Relaxed point defects in Ba5Hf3C2O10 (Pmma)

Each is one defect in a periodic cell, named by the atoms that it adds and removes. Nearby atoms may have rearranged, and its site needn't be the most stable one. Unless it was free, the lattice is the bulk crystal's, which may come from another functional.

One interstitial O atom (Ba30C12Hf18O61, charge +2), loosely relaxed in r2SCAN:
121
Lattice="8.3593 -4.1807 0 -8.3593 -8.3614 0 0 0 -19.4297" pbc="T T T"
O -6.271 -6.286 -19.403
O 2.089 -6.279 -19.426
O 2.09 -2.115 -19.423
Ba 0.013 -10.471 -17.374
Ba -4.161 -10.444 -17.403
O -2.095 -8.376 -17.405
Ba -4.196 -6.287 -17.377
Ba -0.024 -6.306 -17.407
Ba 4.203 -6.304 -17.411
O -2.066 -4.194 -17.404
O 2.086 -4.206 -17.362
O 6.245 -4.198 -17.406
Ba -0.02 -2.08 -17.409
O -6.27 -8.411 -17.329
O 2.09 -8.333 -17.325
Hf 2.091 -4.197 -15.39
O -2.084 -2.104 -15.36
O -2.09 -10.468 -15.349
O -4.187 -8.383 -15.282
Hf -2.092 -8.374 -15.301
O 0.005 -8.359 -15.288
O 4.173 -8.363 -15.286
O -2.098 -6.282 -15.344
Hf -2.096 -4.189 -15.295
Hf 6.274 -4.196 -15.298
O 0.005 -0.023 -15.288
Hf -6.268 -8.384 -15.202
Hf 2.088 -8.365 -15.2
O -6.269 -6.284 -15.237
O 0.021 -4.201 -15.242
O 4.157 -4.198 -15.246
O 2.09 -6.246 -15.108
O 2.086 -2.139 -15.148
Ba -0.083 -10.466 -13.327
Ba -4.045 -10.445 -13.272
O -2.086 -8.382 -13.279
Ba -4.101 -6.276 -13.32
Ba -0.131 -6.292 -13.258
Ba 4.305 -6.291 -13.262
O -2.089 -4.178 -13.28
O 6.263 -4.203 -13.279
Ba -0.133 -2.083 -13.272
O 2.081 -8.429 -13.121
O -6.267 -8.347 -13.115
O 2.092 -3.953 -13.053
O 2.081 -4.895 -12.045
Ba -6.263 -8.379 -10.486
Ba 2.082 -8.304 -10.517
C 0.075 -10.438 -10.368
C -4.269 -6.245 -10.366
C -4.187 -10.423 -10.309
C -0.12 -6.373 -10.287
C 4.283 -6.365 -10.295
C 0.016 -2.062 -10.315
Ba 2.089 -4.196 -9.174
C -0.038 -10.455 -9.119
C -4.14 -6.311 -9.12
C 4.173 -6.226 -9.053
C -0.028 -2.152 -9.064
C 4.213 -2.143 -9.058
Ba -2.096 -8.379 -9.011
C 0.01 -6.24 -9.046
Ba -2.134 -4.211 -9.018
Ba 6.317 -4.191 -9.012
O -2.083 -8.378 -6.353
O -2.134 -4.193 -6.362
O 6.305 -4.202 -6.362
O 2.089 -4.197 -6.331
Ba 0.115 -10.465 -6.154
O -6.27 -8.358 -6.184
O 2.092 -8.4 -6.18
Ba -4.291 -6.293 -6.161
Ba 0.063 -6.337 -6.12
Ba 4.118 -6.335 -6.114
Ba 0.059 -2.059 -6.116
Ba 4.119 -2.059 -6.117
Hf -2.091 -8.379 -4.254
Hf -2.087 -4.205 -4.269
Hf 6.266 -4.189 -4.267
O -2.095 -10.467 -4.249
Hf -6.272 -8.373 -4.174
O -4.172 -8.374 -4.177
O -0.005 -8.381 -4.175
Hf 2.093 -8.386 -4.17
O -2.083 -6.29 -4.248
O 2.09 -6.28 -4.163
O -4.172 -4.204 -4.172
O 0 -4.203 -4.242
Hf 2.089 -4.196 -4.242
O 4.178 -4.198 -4.24
O -2.089 -2.108 -4.246
O 2.088 -2.116 -4.163
O -0.008 -0.012 -4.174
O -6.267 -6.289 -4.101
Ba -0.011 -10.471 -2.093
O -6.272 -8.395 -2.062
O -2.089 -8.377 -2.134
O 2.093 -8.361 -2.06
Ba -4.171 -6.288 -2.088
Ba -0.009 -6.288 -2.104
Ba 4.196 -6.287 -2.107
O -2.078 -4.198 -2.141
O 2.087 -4.197 -2.119
O 6.255 -4.196 -2.142
Ba -0.017 -2.102 -2.11
Ba 4.186 -2.105 -2.11
O -2.095 -10.467 -0.052
O -2.084 -6.287 -0.051
Hf -2.084 -4.2 -0.052
Hf 2.089 -4.198 -0.076
Hf 6.261 -4.193 -0.052
O -2.091 -2.106 -0.052
Hf -6.272 -8.381 -0.004
O -4.18 -8.38 -0.017
Hf -2.089 -8.377 -0.046
O 0.001 -8.377 -0.013
Hf 2.09 -8.371 -0.003
O -4.176 -4.196 -0.011
O 0.004 -4.195 -0.035
O 4.171 -4.193 -0.035
O -0.006 -0.016 -0.014

One interstitial O atom (Ba30C12Hf18O61, charge -2), loosely relaxed in r2SCAN:
121
Lattice="8.3593 -4.1807 0 -8.3593 -8.3614 0 0 0 -19.4297" pbc="T T T"
Hf -6.27 -8.362 -19.414
Hf 2.088 -8.359 -19.405
Hf 2.089 -4.185 -19.404
Ba 0.006 -10.454 -17.351
O -6.27 -8.361 -17.36
O -2.094 -8.363 -17.397
O -2.091 -4.182 -17.394
O 6.273 -4.182 -17.396
O 2.094 -8.325 -17.346
Ba -4.19 -6.27 -17.339
Ba 0.017 -6.267 -17.318
Ba 4.162 -6.278 -17.311
O 2.085 -4.219 -17.345
Ba 0.01 -2.094 -17.349
Ba 4.173 -2.09 -17.343
O -2.088 -10.453 -15.355
O -6.273 -6.299 -15.383
O -2.11 -6.272 -15.359
O -2.067 -2.091 -15.359
O 2.087 -2.063 -15.384
O -8.357 -8.361 -15.271
O -4.184 -8.364 -15.271
Hf -2.079 -8.352 -15.254
O 0.009 -8.366 -15.293
O 4.175 -8.364 -15.285
O 0.004 -4.179 -15.286
O 4.17 -4.178 -15.294
Hf 6.255 -4.192 -15.252
Hf -6.269 -8.362 -15.221
Hf 2.095 -8.387 -15.173
Hf -2.091 -4.182 -15.246
Hf 2.085 -4.156 -15.172
O 2.087 -6.272 -15.134
Ba -4.103 -10.461 -13.305
Ba -0.08 -10.446 -13.3
O -2.077 -8.397 -13.26
Ba -4.076 -6.258 -13.288
O -2.087 -4.183 -13.256
O 6.255 -4.147 -13.259
Ba -0.104 -2.105 -13.281
O 2.098 -8.738 -13.195
O 2.079 -3.803 -13.196
O -6.27 -8.361 -13.126
Ba -0.024 -6.268 -13.141
Ba 4.2 -6.277 -13.147
O 2.088 -6.266 -11.714
Ba -6.271 -8.364 -10.498
Ba 2.094 -8.229 -10.387
Ba 2.085 -4.316 -10.371
C 0.026 -10.477 -10.336
C -4.206 -10.431 -10.336
C -4.243 -6.295 -10.319
C 0.062 -2.071 -10.319
C -0.396 -6.292 -10.175
C 4.571 -6.279 -10.177
C -4.137 -10.454 -9.085
C -0.043 -10.452 -9.084
C -4.147 -6.296 -9.069
C -0.033 -2.069 -9.07
Ba -2.111 -8.383 -8.994
C 0.023 -6.291 -8.991
C 4.167 -6.232 -8.989
Ba -2.087 -4.184 -8.982
Ba 6.29 -4.165 -8.993
O -2.089 -8.369 -6.348
O -2.091 -4.183 -6.331
O 6.272 -4.176 -6.349
O -6.269 -8.362 -6.181
O 2.095 -8.381 -6.162
O 2.086 -4.162 -6.162
Ba 0.11 -10.445 -6.132
Ba -4.281 -6.268 -6.127
Ba 0.12 -6.268 -6.114
Ba 4.062 -6.274 -6.111
Ba 0.103 -2.095 -6.131
Ba 4.069 -2.1 -6.13
O -2.089 -10.453 -4.241
Hf -6.269 -8.363 -4.164
O -4.172 -8.364 -4.183
Hf -2.091 -8.364 -4.241
O -0.008 -8.366 -4.172
O -2.089 -6.273 -4.239
O -4.172 -4.184 -4.164
Hf -2.09 -4.182 -4.233
O -0.007 -4.18 -4.165
O 4.188 -4.179 -4.173
Hf 6.27 -4.18 -4.242
O 8.352 -4.18 -4.182
O -2.088 -2.09 -4.24
Hf 2.09 -8.366 -4.15
O -6.269 -6.275 -4.11
O 2.089 -6.272 -4.104
Hf 2.091 -4.177 -4.15
O 2.088 -2.089 -4.11
Ba -4.173 -10.45 -2.063
Ba -0.006 -10.455 -2.058
O -6.269 -8.362 -2.068
O -2.087 -8.361 -2.132
O 2.088 -8.367 -2.059
Ba -4.17 -6.271 -2.063
Ba -0.004 -6.271 -2.052
Ba 4.185 -6.274 -2.056
O -2.089 -4.182 -2.125
O 2.093 -4.177 -2.059
O 6.266 -4.183 -2.132
Ba -0.009 -2.091 -2.057
O -2.092 -10.453 -0.063
O -2.087 -6.272 -0.056
O 6.263 -6.272 -0.055
O 2.09 -10.449 0.001
O -4.179 -8.36 -0.025
Hf -2.088 -8.361 -0.011
O -0.002 -8.363 -0.019
O 2.092 -6.272 -0.016
O -4.179 -4.185 -0.021
Hf -2.089 -4.181 -0.006
O -0.001 -4.179 -0.022
O 4.181 -4.181 -0.019
Hf 6.269 -4.183 -0.012
O 2.093 -2.094 0.001
O -0.001 -0.003 -0.026

One interstitial O atom (Ba30C12Hf18O61, charge +1, atomic moments summing to 0.8 μB), loosely relaxed in r2SCAN:
121
Lattice="8.3593 -4.1807 0 -8.3593 -8.3614 0 0 0 -19.4297" pbc="T T T"
O -6.27 -6.285 -19.404
Ba 0.008 -10.466 -17.374
Ba -4.158 -10.438 -17.407
O -2.092 -8.375 -17.406
Ba -4.192 -6.284 -17.374
Ba -0.028 -6.31 -17.408
Ba 4.207 -6.311 -17.411
O -2.062 -4.19 -17.405
O 2.088 -4.208 -17.368
O 6.24 -4.199 -17.405
Ba -0.024 -2.076 -17.408
O -6.274 -8.413 -17.332
O 2.092 -8.323 -17.329
O -2.09 -10.465 -15.353
O -2.094 -6.281 -15.35
Hf 2.089 -4.195 -15.404
O -2.089 -2.102 -15.356
O -4.191 -8.385 -15.286
Hf -2.091 -8.372 -15.298
O 0.009 -8.357 -15.286
O 4.174 -8.358 -15.29
Hf -2.087 -4.192 -15.289
Hf 6.264 -4.191 -15.29
O 0.003 -0.023 -15.29
Hf -6.271 -8.382 -15.214
Hf 2.089 -8.363 -15.209
O -6.27 -6.281 -15.24
O 0.03 -4.194 -15.229
O 4.148 -4.191 -15.231
O 2.091 -6.241 -15.092
O 2.087 -2.138 -15.138
Ba -0.083 -10.464 -13.337
Ba -4.026 -10.426 -13.278
O -2.093 -8.378 -13.28
Ba -4.099 -6.273 -13.332
Ba -0.157 -6.311 -13.266
Ba 4.321 -6.31 -13.271
O -2.099 -4.184 -13.278
O 6.277 -4.203 -13.276
Ba -0.145 -2.064 -13.279
O 2.091 -8.428 -13.117
O -6.272 -8.344 -13.116
O 2.092 -3.924 -12.99
O 2.079 -4.869 -12.019
Ba -6.265 -8.39 -10.507
Ba 2.081 -8.313 -10.523
C 0.076 -10.446 -10.37
C -4.269 -6.257 -10.366
C -4.183 -10.422 -10.307
C -0.114 -6.388 -10.286
C 4.275 -6.377 -10.297
C 0.015 -2.064 -10.312
C -0.038 -10.456 -9.121
C -4.141 -6.317 -9.12
C 4.173 -6.22 -9.055
Ba 2.09 -4.197 -9.085
C -0.021 -2.166 -9.062
C 4.21 -2.155 -9.056
Ba -2.094 -8.387 -9.009
C 0.006 -6.236 -9.045
Ba -2.137 -4.208 -9.014
Ba 6.321 -4.198 -9.007
O -2.088 -8.379 -6.361
O -2.135 -4.195 -6.369
O 6.309 -4.202 -6.368
O 2.089 -4.198 -6.343
O -6.273 -8.361 -6.186
O 2.096 -8.399 -6.184
Ba -4.299 -6.294 -6.152
Ba 0.121 -10.465 -6.149
Ba -4.235 -10.412 -6.115
Ba 0.058 -6.347 -6.112
Ba 4.126 -6.344 -6.114
Ba 0.052 -2.052 -6.114
O -2.098 -10.467 -4.254
O -2.082 -6.291 -4.253
Hf -2.088 -4.208 -4.261
O 0.003 -4.2 -4.253
O 4.177 -4.198 -4.251
Hf 6.268 -4.189 -4.26
Hf -6.272 -8.372 -4.178
O -4.172 -8.376 -4.181
Hf -2.089 -8.379 -4.245
O -0.007 -8.384 -4.178
Hf 2.093 -8.387 -4.176
O 2.093 -6.28 -4.17
O -4.169 -4.203 -4.171
Hf 2.09 -4.197 -4.242
O -2.089 -2.108 -4.248
O 2.087 -2.117 -4.169
O -0.011 -0.014 -4.174
O -6.268 -6.289 -4.102
Ba -0.01 -10.469 -2.091
O -6.272 -8.395 -2.066
O -2.09 -8.377 -2.136
O 2.091 -8.362 -2.065
Ba -4.172 -6.287 -2.091
Ba -0.008 -6.293 -2.105
Ba 4.196 -6.293 -2.103
O -2.069 -4.199 -2.145
O 2.089 -4.197 -2.128
O 6.247 -4.196 -2.145
Ba -0.017 -2.099 -2.104
Ba 4.187 -2.1 -2.105
O -2.096 -10.466 -0.056
O -2.083 -6.287 -0.055
Hf 2.09 -4.196 -0.081
O -2.091 -2.105 -0.056
Hf -6.272 -8.381 -0.004
O -4.182 -8.378 -0.021
Hf -2.091 -8.377 -0.045
O 0.001 -8.375 -0.019
Hf 2.091 -8.371 -0.004
O 2.09 -6.278 -0.005
O -4.173 -4.196 -0.019
Hf -2.081 -4.199 -0.048
O 0.009 -4.197 -0.041
O 4.17 -4.194 -0.041
Hf 6.26 -4.191 -0.048
O 2.089 -2.115 0.002
O -0.008 -0.016 -0.02

One interstitial O atom (Ba30C12Hf18O61, charge -1, atomic moments summing to 0.9 μB), loosely relaxed in r2SCAN:
121
Lattice="8.3593 -4.1807 0 -8.3593 -8.3614 0 0 0 -19.4297" pbc="T T T"
Hf -6.27 -8.376 -19.414
Hf 2.089 -8.369 -19.406
O -6.27 -6.283 -19.406
O 2.09 -6.28 -19.418
Hf 2.092 -4.192 -19.421
O 2.088 -2.106 -19.425
Ba 0.007 -10.46 -17.354
O -2.092 -8.372 -17.394
Ba -4.193 -6.28 -17.358
O -2.097 -4.192 -17.397
O 6.276 -4.19 -17.394
Ba 0.002 -2.096 -17.355
Ba 4.179 -2.095 -17.363
O -6.277 -8.403 -17.335
O 2.094 -8.345 -17.331
Ba 0 -6.289 -17.347
Ba 4.179 -6.291 -17.346
O 2.09 -4.203 -17.323
O -2.115 -6.281 -15.355
O -2.069 -2.1 -15.351
O -2.09 -10.464 -15.348
O -4.188 -8.38 -15.276
Hf -2.086 -8.366 -15.262
O 0.006 -8.368 -15.281
O -6.266 -6.297 -15.317
O -4.184 -4.185 -15.271
Hf -2.09 -4.186 -15.268
O 0.007 -4.202 -15.296
O 4.171 -4.199 -15.289
Hf 6.267 -4.195 -15.267
O 0.007 -0.012 -15.26
Hf -6.269 -8.367 -15.205
Hf 2.092 -8.374 -15.185
O 2.091 -6.276 -15.153
Hf 2.086 -4.195 -15.227
O 2.086 -2.101 -15.234
Ba -4.099 -10.475 -13.295
Ba -0.085 -10.446 -13.307
O -2.103 -8.398 -13.265
Ba -4.093 -6.262 -13.296
O -2.066 -4.195 -13.267
O 6.253 -4.181 -13.26
Ba -0.082 -2.122 -13.288
O 2.087 -8.62 -13.16
Ba -0.111 -6.239 -13.202
Ba 4.286 -6.245 -13.195
O -6.262 -8.341 -13.107
O 2.085 -3.95 -13.125
O 2.087 -5.878 -11.84
Ba 2.092 -8.15 -10.6
Ba -6.267 -8.33 -10.486
C -4.212 -10.398 -10.325
C 0.093 -10.376 -10.337
C -4.297 -6.179 -10.326
C 0.052 -2.024 -10.317
C -0.345 -6.413 -10.194
C 4.514 -6.409 -10.192
Ba 2.087 -4.227 -10.043
C -4.136 -10.466 -9.076
C -0.039 -10.451 -9.093
C -4.144 -6.305 -9.088
C -0.044 -2.091 -9.069
Ba -2.116 -8.382 -8.989
C 0.039 -6.171 -9.022
C 4.161 -6.118 -9.022
Ba -2.1 -4.203 -8.977
Ba 6.3 -4.169 -8.984
O 6.287 -4.183 -6.352
O -2.083 -8.366 -6.346
O -2.114 -4.186 -6.337
O -6.27 -8.373 -6.175
O 2.098 -8.379 -6.158
O 2.088 -4.161 -6.194
Ba 0.112 -10.449 -6.136
Ba -4.286 -6.274 -6.139
Ba 0.115 -6.281 -6.12
Ba 4.069 -6.278 -6.126
Ba 0.095 -2.09 -6.117
Ba 4.083 -2.1 -6.123
O -2.089 -10.459 -4.239
Hf -6.269 -8.368 -4.159
O -4.17 -8.37 -4.182
Hf -2.086 -8.369 -4.242
O -0.006 -8.376 -4.167
O -2.09 -6.279 -4.242
O -4.172 -4.191 -4.156
Hf -2.094 -4.188 -4.237
O -0.009 -4.191 -4.187
Hf 2.088 -4.186 -4.172
O 4.187 -4.19 -4.185
Hf 6.271 -4.187 -4.244
O 8.352 -4.184 -4.169
O -2.091 -2.097 -4.239
Hf 2.092 -8.37 -4.149
O -6.268 -6.28 -4.104
O 2.092 -6.277 -4.119
O 2.091 -2.097 -4.104
Ba -0.005 -10.462 -2.058
O -6.265 -8.369 -2.057
O -2.091 -8.372 -2.127
Ba -4.171 -6.279 -2.062
Ba -0.005 -6.281 -2.069
Ba 4.183 -6.281 -2.064
O -2.083 -4.188 -2.124
O 2.088 -4.193 -2.063
O 6.264 -4.191 -2.129
Ba -0.011 -2.099 -2.068
Ba 4.187 -2.1 -2.058
O 2.085 -8.371 -2.049
O -2.091 -10.461 -0.052
O -4.18 -8.369 -0.014
Hf -2.091 -8.372 -0.016
O -0.002 -8.372 -0.012
O -2.083 -6.282 -0.049
O -4.178 -4.191 -0.019
Hf -2.089 -4.193 -0.018
O 0.002 -4.191 -0.01
O 4.18 -4.196 -0.01
Hf 6.268 -4.189 -0.018
O -2.093 -2.101 -0.047
O -0.002 -0.013 -0.021

Ba in place of one Hf atom (Ba31C12Hf17O60, charge +2, atomic moments summing to 1.7 μB), loosely relaxed in r2SCAN:
120
Lattice="8.3593 -4.1807 0 -8.3593 -8.3614 0 0 0 -19.4297" pbc="T T T"
O -2.069 -10.491 -19.382
Hf 2.052 -8.257 -19.417
O 2.107 -6.265 -19.381
O 6.207 -6.308 -19.407
O -5.639 -5.977 -19.41
O -0.017 -4.236 -19.415
Hf 2.062 -4.205 -19.406
O 4.142 -4.205 -19.417
Hf 6.15 -4.186 -19.394
O -4.016 -8.504 -19.339
Ba -6.459 -8.216 -19.312
O 2.046 -2.246 -19.337
O -2.106 -4.242 -17.365
O 6.441 -4.195 -17.381
Ba 4.133 -2.074 -17.365
O -1.999 -8.305 -17.347
O 2.062 -8.333 -17.274
Ba -0.003 -6.265 -17.303
Ba 4.142 -6.309 -17.315
Ba -4.079 -6.235 -17.301
O 2.091 -4.226 -17.265
Ba -0.028 -2.221 -17.299
Ba -0.073 -10.313 -17.218
O -6.892 -8.358 -16.896
O -2.111 -10.455 -15.35
O -4.214 -8.352 -15.314
O -2.077 -6.27 -15.261
O 6.265 -6.271 -15.328
Hf 6.233 -4.192 -15.286
Hf -2.1 -8.35 -15.241
O 0 -8.38 -15.191
O 4.177 -8.362 -15.237
O 2.09 -6.275 -15.153
Hf -2.091 -4.178 -15.236
O 0.01 -4.169 -15.24
Hf 2.091 -4.183 -15.151
O 4.193 -4.196 -15.242
O -0.001 -12.537 -15.068
Hf 2.098 -8.367 -15.14
O 2.132 -2.097 -15.07
Hf -6.224 -8.353 -14.96
O -6.245 -6.264 -15.043
Ba -4.053 -10.472 -13.25
Ba -0.073 -6.27 -13.277
Ba 4.25 -6.294 -13.278
O 6.373 -4.165 -13.277
Ba -0.124 -10.399 -13.234
O -2.152 -8.398 -13.24
Ba -4.031 -6.225 -13.226
O -2.091 -4.16 -13.231
Ba -0.121 -2.139 -13.244
O 2.098 -4.226 -13.053
O 2.114 -8.304 -13.038
O -6.24 -8.378 -12.928
Ba 2.101 -8.347 -10.412
C 4.164 -6.259 -10.351
Ba 2.099 -4.186 -10.429
C 0.048 -10.427 -10.33
Ba -6.26 -8.363 -10.327
C 0.032 -6.274 -10.346
C -4.211 -6.243 -10.319
C 0.047 -2.106 -10.319
C 4.157 -2.124 -10.339
C -0.037 -10.46 -9.081
C -4.13 -10.441 -9.089
C -4.136 -6.274 -9.069
C -0.04 -6.258 -9.095
C 4.234 -6.272 -9.1
C -0.042 -2.087 -9.07
Ba -2.085 -8.356 -9.011
Ba -2.084 -4.179 -9.008
Ba 6.274 -4.181 -9.017
O -2.04 -8.366 -6.386
O -2.099 -4.182 -6.365
O 6.222 -4.177 -6.388
O -6.287 -8.369 -6.298
Ba 0.099 -10.387 -6.174
O 2.112 -8.328 -6.204
Ba 0.119 -6.265 -6.156
Ba 4.067 -6.284 -6.168
Ba -4.25 -6.223 -6.157
O 2.127 -4.188 -6.19
Ba 0.091 -2.155 -6.155
Ba 4.095 -2.125 -6.164
O -2.061 -10.454 -4.273
Hf -6.274 -8.354 -4.274
O -4.169 -8.36 -4.318
Hf -2.087 -8.357 -4.306
O -2.081 -6.273 -4.26
Hf -2.084 -4.182 -4.276
Hf 6.279 -4.187 -4.347
O -2.066 -2.091 -4.264
O 2.085 -10.442 -4.217
Hf 2.101 -8.352 -4.183
O -0.001 -8.342 -4.218
O -4.162 -4.182 -4.178
O 0.005 -4.203 -4.21
Hf 2.112 -4.192 -4.175
O 4.212 -4.183 -4.16
O 8.348 -4.181 -4.242
O 2.094 -2.089 -4.182
O 2.112 -6.27 -4.139
O -6.119 -8.318 -2.299
Ba -0.086 -10.38 -2.223
O -2.081 -8.382 -2.153
Ba -0.007 -2.182 -2.164
O 2.058 -8.317 -2.072
Ba -4.112 -6.286 -2.141
Ba -0.028 -6.271 -2.133
Ba 4.195 -6.284 -2.109
O -2.066 -4.177 -2.132
O 2.068 -4.206 -2.065
O 6.152 -4.183 -2.141
Ba -4.211 -10.402 -2.046
O 7.991 -4.214 -0.768
O -2.075 -6.285 -0.057
O 0.056 -8.519 -0.001
Hf -2.077 -8.383 -0.012
O 4.184 -8.295 -0.001
Hf -2.052 -4.203 -0.028

Ba in place of one Hf atom (Ba31C12Hf17O60, charge -2), relaxed in r2SCAN:
120
Lattice="8.3593 -4.1807 0 -8.3593 -8.3614 0 0 0 -19.4297" pbc="T T T"
Hf 2.093 -8.373 -19.425
O -6.277 -8.406 -17.488
O -2.03 -8.373 -17.413
O 2.106 -8.304 -17.381
Ba 0.019 -6.292 -17.392
Ba 4.156 -6.272 -17.39
O -2.098 -4.197 -17.416
O 2.075 -4.172 -17.358
O 6.219 -4.189 -17.412
Ba 0.096 -10.551 -17.274
Ba -4.291 -10.367 -17.267
Ba -4.297 -6.388 -17.279
Ba 0.112 -2.008 -17.282
O 2.053 -10.297 -15.371
O -2.067 -10.475 -15.302
O -4.02 -8.389 -15.317
Hf -2.058 -8.371 -15.283
O 0.032 -8.314 -15.266
O -2.068 -6.275 -15.336
O 2.098 -6.275 -15.32
O 6.215 -6.308 -15.345
O 8.198 -4.289 -15.28
O -4.169 -4.196 -15.265
Hf -2.11 -4.213 -15.347
O -0.021 -4.214 -15.277
O 4.139 -4.232 -15.266
Hf 6.245 -4.208 -15.3
Hf 2.098 -8.347 -15.215
Hf 2.071 -4.219 -15.202
O 2.097 -2.264 -15.125
Ba -6.261 -8.298 -14.375
Ba -0.046 -6.297 -13.332
Ba 4.22 -6.302 -13.346
O -2.07 -4.17 -13.277
Ba 4.402 -2.262 -13.3
Ba -0.289 -2.248 -13.316
Ba -0.188 -10.339 -13.176
O -2.029 -8.354 -13.229
O 6.164 -4.196 -13.229
O 2.098 -8.211 -13.135
Ba -3.901 -6.196 -13.147
O 2.063 -4.32 -13.053
O -6.237 -7.121 -11.944
Ba 2.101 -8.667 -10.639
Ba 2.09 -4.267 -10.478
C 4.091 -6.403 -10.362
C 0.064 -2.137 -10.37
C 4.074 -2.129 -10.363
C 0.125 -6.414 -10.343
C -0.338 -10.289 -10.216
C -3.817 -6.063 -10.193
Ba -6.257 -8.229 -9.782
C -4.137 -10.448 -9.119
C 4.228 -6.292 -9.12
C -0.027 -6.24 -9.11
C -0.022 -2.039 -9.123
C -0.048 -10.576 -9.032
Ba -2.073 -8.33 -8.979
C -4.154 -6.319 -9.014
Ba 6.216 -4.198 -8.987
Ba -2.041 -4.144 -8.967
O -2.059 -8.365 -6.379
O -2.087 -4.177 -6.379
O 6.237 -4.199 -6.391
O -6.26 -8.373 -6.26
O 2.086 -8.357 -6.193
Ba 4.064 -6.284 -6.152
O 2.087 -4.192 -6.215
Ba 0.097 -10.445 -6.125
Ba -4.272 -6.262 -6.115
Ba 0.111 -6.277 -6.145
Ba 0.1 -2.097 -6.141
Ba 4.086 -2.107 -6.142
O -2.092 -10.46 -4.294
Hf -2.087 -8.367 -4.253
O -2.088 -6.275 -4.28
Hf -2.087 -4.184 -4.252
Hf 6.264 -4.19 -4.258
O -2.087 -2.097 -4.285
Hf -6.269 -8.37 -4.204
O -4.171 -8.369 -4.235
O -0.006 -8.363 -4.193
Hf 2.091 -8.364 -4.175
O -6.267 -6.278 -4.159
O -4.168 -4.181 -4.205
O -0.007 -4.185 -4.216
Hf 2.089 -4.186 -4.186
O 4.183 -4.187 -4.214
O 2.087 -2.097 -4.166
O -0.01 -0.009 -4.245
O 2.089 -6.274 -4.146
O -2.087 -8.372 -2.169
O -2.086 -4.185 -2.163
O 6.259 -4.19 -2.172
Ba -0.005 -10.464 -2.063
O -6.272 -8.368 -2.145
O 2.101 -8.36 -2.094
Ba -4.171 -6.284 -2.055
Ba -0.003 -6.278 -2.065
Ba 4.179 -6.274 -2.072
O 2.079 -4.191 -2.099
Ba -0.01 -2.092 -2.063
Ba 4.18 -2.094 -2.067
O -2.098 -10.461 -0.101
O -4.165 -8.369 -0.067
O 0.007 -8.367 -0.064
O -6.268 -6.269 -0.053
O -2.076 -6.282 -0.093
O 6.257 -6.278 -0.088
O -4.174 -4.179 -0.056
O 4.169 -4.199 -0.058
O 8.338 -4.188 -0.073
O 2.086 -2.108 -0.078
Hf -6.273 -8.371 -0.016
Hf -2.082 -8.382 -0.019
O 2.088 -6.271 -0.04
Hf -2.091 -4.19 -0.029
O -0.006 -4.192 -0.046
Hf 2.083 -4.179 -0.001
Hf 6.257 -4.178 -0.023
